Relaxed structures from a DFT study of C on In's site at the intrinsic stacking fault on (111) in InP (F-43m)

They can include metastable forms, forms that only their symmetry keeps from distorting, and reference structures, such as a clean host or a free molecule. Many lattices were held, and may come from another functional. Learned potentials proposed many of the starting structures, and made any amorphous part.

A periodic cell with the fault and a point defect at one site (1 C, 95 In and 96 P atoms, charge +1), relaxed in r2SCAN:
192
Lattice="12.6145 -7.283 0 0 14.566 0 0 0 27.4822" pbc="T T T"
In 10.501 -3.633 0.003
In 6.316 3.652 0.004
In 2.101 10.918 0.004
P 0.046 0.031 2.435
P 4.154 0.031 2.435
P 2.1 3.589 2.435
P 10.507 -3.637 2.568
P 8.4 0.011 2.556
P 12.608 -0.007 2.555
P 6.308 3.646 2.569
P 10.521 3.646 2.556
P 4.206 7.275 2.556
P 8.415 7.294 2.556
P 2.1 10.924 2.568
P 6.294 10.929 2.555
In 8.4 -4.845 3.426
In 2.1 -1.199 3.389
In 6.263 -1.187 3.358
In 10.5 -1.208 3.425
In 0.008 2.425 3.389
In 4.192 2.425 3.389
In 8.415 2.438 3.426
In 2.1 6.024 3.357
In 6.316 6.074 3.426
In 10.552 6.096 3.358
In 0.001 9.703 3.426
In 4.2 9.703 3.425
P 6.285 -1.2 5.945
P 2.1 6.048 5.945
P 10.53 6.083 5.946
P 8.403 -4.85 5.997
P 2.1 -1.206 5.967
P 10.506 -1.209 5.997
P 0.004 2.426 5.967
P 4.197 2.427 5.967
P 8.412 2.433 5.998
P 12.613 2.424 5.998
P 6.31 6.073 5.997
P 4.203 9.708 5.997
In 10.514 -6.066 6.841
In 4.199 -2.423 6.841
In 8.388 -2.414 6.835
In 2.101 1.216 6.848
In 6.301 1.217 6.842
In -0.001 4.852 6.841
In 4.202 4.853 6.842
In 8.428 4.869 6.836
In 2.101 8.476 6.835
In 0.001 12.143 6.842
In 10.51 1.216 6.866
In 6.305 8.499 6.866
P 10.511 -6.068 9.421
P 4.204 -2.424 9.421
P 8.401 -2.421 9.416
P 2.102 1.216 9.426
P 6.305 1.215 9.421
P 10.51 1.216 9.443
P 0 4.857 9.421
P 4.202 4.858 9.421
P 8.417 4.862 9.417
P 12.613 4.858 9.421
P 2.101 8.49 9.416
P 6.306 8.499 9.443
In 12.613 -7.281 10.291
In 6.306 -3.635 10.298
In 10.507 -3.637 10.279
In 4.204 0.002 10.293
In 8.404 0 10.3
In 2.101 3.644 10.293
In 6.31 3.647 10.28
In 10.511 3.648 10.3
In 0.002 7.283 10.298
In 4.2 7.283 10.3
In 8.412 7.283 10.3
In 2.101 10.922 10.279
P 12.61 -7.282 12.879
P 6.311 -3.632 12.886
P 10.513 -3.64 12.869
P 4.206 0.001 12.88
P 8.405 -0.005 12.888
P 2.101 3.647 12.88
P 6.303 3.643 12.869
P 10.505 3.65 12.888
P 0.006 7.287 12.886
P 4.196 7.288 12.888
P 8.411 7.278 12.888
P 2.101 10.929 12.869
In 10.51 -6.063 13.744
In 12.609 -2.426 13.743
In 2.1 1.216 13.73
In 6.306 1.22 13.744
In 10.511 1.216 13.732
In 4.206 4.857 13.744
In 6.306 8.501 13.732
In 0.001 12.139 13.744
In 4.2 12.139 13.744
In 8.421 -2.433 13.761
In 8.394 4.85 13.762
In 2.1 8.514 13.761
P 4.21 -2.427 16.336
P 2.101 1.217 16.32
P 6.312 1.215 16.336
P 10.511 1.217 16.319
P -0.001 4.867 16.336
P 4.204 4.866 16.336
P 12.607 4.856 16.336
P 6.306 8.501 16.319
P 10.505 8.497 16.336
P 8.444 -2.445 16.358
P 8.372 4.838 16.358
P 2.101 8.542 16.357
In 12.613 -7.279 17.167
In 10.55 -3.66 17.245
In 6.32 -3.642 17.182
In 4.204 0.004 17.167
In 8.42 -0.007 17.181
In 2.101 3.646 17.167
In 6.267 3.623 17.247
In 10.496 3.641 17.181
In 0.002 7.302 17.182
In 4.2 7.302 17.181
In 8.397 7.277 17.181
In 2.101 10.973 17.245
P 6.33 -3.65 19.764
P 4.218 -0.004 19.755
P 8.431 -0.011 19.762
P 12.613 0.032 19.764
P 10.484 3.632 19.763
P 2.1 3.663 19.755
P 4.202 7.316 19.763
P 8.383 7.272 19.763
P 12.598 7.278 19.755
P 10.593 -3.686 19.855
P 6.221 3.597 19.857
P 2.1 11.025 19.855
In 8.434 -4.866 20.628
In 6.326 -1.221 20.598
In 10.536 -1.225 20.627
In 8.381 2.416 20.627
In 12.612 2.463 20.628
In 2.1 6.098 20.598
In 6.278 6.058 20.627
In 10.489 6.062 20.597
In 4.202 9.746 20.627
In 2.101 -1.077 20.711
In 0.113 2.365 20.711
In 4.087 2.365 20.713
P 8.502 -4.893 23.204
P 10.593 -1.271 23.204
P 6.332 -1.225 23.174
P 8.312 2.389 23.204
P 6.221 6.012 23.204
P 2.1 6.105 23.174
P 10.482 6.057 23.173
P 0.009 9.818 23.205
P 4.192 9.818 23.204
P 2.1 -0.665 23.377
P 0.469 2.159 23.376
P 3.73 2.159 23.378
In 8.447 -2.446 24.041
C 2.1 1.217 24.042
In 10.51 1.218 24.035
In 8.368 4.837 24.039
In 2.1 8.546 24.041
In 6.305 8.501 24.035
In 10.655 -6.112 24.064
In 4.171 -2.275 24.065
In 6.161 1.171 24.066
In 0.11 4.757 24.064
In 4.09 4.758 24.065
In 0.03 12.291 24.064
P 2.099 1.217 26.029
P 10.507 -6.055 26.615
P 8.406 -2.424 26.61
P 12.602 -2.427 26.615
P 6.307 1.229 26.616
P 10.509 1.218 26.604
P 4.213 4.855 26.616
P 8.409 4.86 26.609
P 2.1 8.499 26.61
P 6.305 8.5 26.604
P 0.006 12.135 26.615
P 4.195 12.135 26.615
In 0.045 0.031 27.312
In 4.155 0.032 27.312
In 2.1 3.59 27.311
In 6.31 -3.641 27.47
In 8.412 0.001 27.471
In 12.612 0.01 27.47
In 10.506 3.643 27.47
In 4.202 7.292 27.471
In 8.403 7.284 27.47

A periodic cell with the fault and a point defect at one site (1 C, 95 In and 96 P atoms, charge +1), relaxed in r2SCAN:
192
Lattice="12.6145 -7.283 0 0 14.566 0 0 0 27.4822" pbc="T T T"
In 10.622 -3.741 0.017
In 4.057 -0.044 0.018
In 1.986 3.543 0.018
In 10.541 3.792 0.017
In 8.552 7.238 0.018
In 2.068 11.075 0.018
P 12.611 -7.281 1.983
P 6.302 -3.639 2.562
P 10.498 -3.643 2.568
P 4.203 0.013 2.568
P 8.405 0.002 2.557
P 12.609 0.001 2.562
P 2.108 3.64 2.568
P 6.304 3.645 2.562
P 10.516 3.636 2.568
P 4.2 7.285 2.557
P 8.403 7.295 2.569
P 2.09 10.919 2.568
In 12.61 -4.908 3.265
In 2.051 -1.184 3.265
In 10.556 6.098 3.265
In 8.396 -4.848 3.438
In 6.307 -1.215 3.423
In 10.507 -1.206 3.423
In 4.21 2.436 3.438
In 8.4 2.428 3.423
In 12.61 2.419 3.438
In 2.097 6.077 3.423
In 6.298 6.069 3.423
In 4.205 9.71 3.423
P 12.611 -4.908 5.87
P 2.051 -1.184 5.871
P 10.556 6.099 5.871
P 8.403 -4.852 6.003
P 6.296 -1.204 5.99
P 10.504 -1.222 5.991
P 4.203 2.431 6.003
P 8.416 2.431 5.99
P 12.611 2.427 6.003
P 2.102 6.061 5.99
P 6.31 6.079 5.991
P 4.191 9.714 5.991
In 10.519 -6.073 6.824
In 12.611 -2.472 6.792
In 4.16 -2.402 6.793
In 2.088 1.21 6.824
In 8.447 4.881 6.792
In 12.611 4.869 6.825
In 8.396 -2.424 6.86
In 6.31 1.223 6.86
In 10.511 1.207 6.86
In 4.21 4.859 6.86
In 2.096 8.49 6.86
In 6.297 8.506 6.86
P 10.515 -6.071 9.401
P 4.182 -2.415 9.38
P 8.404 -2.425 9.43
P 12.612 -2.449 9.379
P 2.094 1.212 9.402
P 6.307 1.217 9.43
P 10.51 1.212 9.431
P 4.206 4.858 9.43
P 8.427 4.868 9.379
P 12.612 4.864 9.402
P 2.099 8.495 9.43
P 6.302 8.5 9.43
In 12.612 -7.281 10.287
In 6.286 -3.629 10.272
In 10.512 -3.645 10.281
In 4.197 0.002 10.281
In 8.407 0.001 10.299
In 12.612 -0.021 10.272
In 2.098 3.638 10.281
In 10.513 3.647 10.281
In 6.324 3.654 10.272
In 4.203 7.284 10.299
In 8.413 7.285 10.281
In 2.097 10.931 10.281
P 12.612 -7.281 12.87
P 6.296 -3.634 12.859
P 10.513 -3.64 12.867
P 4.201 -0.001 12.867
P 8.407 0.002 12.879
P 12.613 -0.008 12.859
P 2.097 3.643 12.867
P 6.314 3.648 12.859
P 10.508 3.646 12.867
P 4.203 7.285 12.879
P 8.409 7.282 12.867
P 2.102 10.929 12.867
In 10.509 -6.067 13.733
In 4.202 -2.425 13.749
In 8.404 -2.432 13.728
In 12.612 -2.426 13.749
In 2.101 1.216 13.733
In 6.302 1.221 13.729
In 10.516 1.215 13.728
In 4.206 4.852 13.728
In 8.408 4.857 13.749
In 12.612 4.856 13.733
In 2.094 8.498 13.729
In 6.308 8.504 13.728
P 10.508 -6.066 16.321
P 4.212 -2.43 16.34
P 8.408 -2.429 16.316
P 12.612 -2.416 16.34
P 2.102 1.217 16.321
P 6.302 1.217 16.316
P 10.513 1.217 16.316
P 4.203 4.854 16.316
P 8.399 4.853 16.339
P 12.613 4.855 16.321
P 2.098 8.5 16.317
P 6.308 8.5 16.316
In 12.613 -7.281 17.17
In 6.32 -3.648 17.2
In 10.508 -3.639 17.183
In 4.205 0.004 17.183
In 8.408 0.002 17.165
In 12.613 0.018 17.2
In 2.103 3.644 17.183
In 6.291 3.635 17.2
In 10.511 3.641 17.183
In 4.203 7.285 17.165
In 8.406 7.287 17.183
In 2.1 10.924 17.183
P 8.407 0.001 19.747
P 4.203 7.285 19.747
P 12.612 -7.281 19.754
P 6.34 -3.66 19.79
P 10.51 -3.632 19.77
P 4.209 -0.002 19.77
P 12.612 0.043 19.79
P 6.27 3.622 19.79
P 10.504 3.639 19.77
P 2.1 3.651 19.769
P 8.401 7.281 19.77
P 2.107 10.923 19.77
In 12.612 -4.853 20.602
In 2.101 -1.212 20.603
In 6.317 -1.223 20.615
In 10.513 -1.196 20.615
In 8.393 2.424 20.615
In 2.098 6.086 20.615
In 6.293 6.06 20.615
In 10.509 6.071 20.602
In 4.218 9.707 20.615
In 8.447 -4.876 20.68
In 4.164 2.407 20.68
In 12.612 2.475 20.679
P 12.611 -4.836 23.191
P 2.114 -1.22 23.191
P 6.329 -1.226 23.197
P 10.509 -1.184 23.198
P 8.382 2.415 23.198
P 2.099 6.1 23.197
P 6.28 6.057 23.197
P 10.494 6.062 23.191
P 4.227 9.699 23.198
P 8.491 -4.902 23.29
P 4.118 2.381 23.29
P 12.612 2.526 23.29
In 4.223 -2.438 24.031
In 12.612 -2.401 24.031
In 8.386 4.845 24.031
In 10.625 -6.134 24.148
In 8.433 -2.441 24.063
In 1.984 1.15 24.148
In 6.278 1.2 24.063
In 10.51 1.247 24.063
In 4.176 4.842 24.063
In 12.612 4.99 24.147
In 2.1 8.53 24.063
In 6.332 8.484 24.063
P 8.49 -2.486 26.639
P 4.229 -2.441 26.608
P 12.611 -2.394 26.608
P 6.209 1.174 26.639
P 10.52 1.319 26.639
P 4.118 4.797 26.639
P 8.379 4.841 26.607
P 6.399 8.457 26.639
P 2.089 8.602 26.639
P 10.982 -6.34 26.813
P 1.627 0.944 26.813
P 12.612 5.401 26.813
C 12.612 -7.281 27.478
In 6.343 -3.662 27.474
In 8.407 0.002 27.47
In 12.612 0.047 27.474
In 6.265 3.621 27.474
In 4.203 7.285 27.471
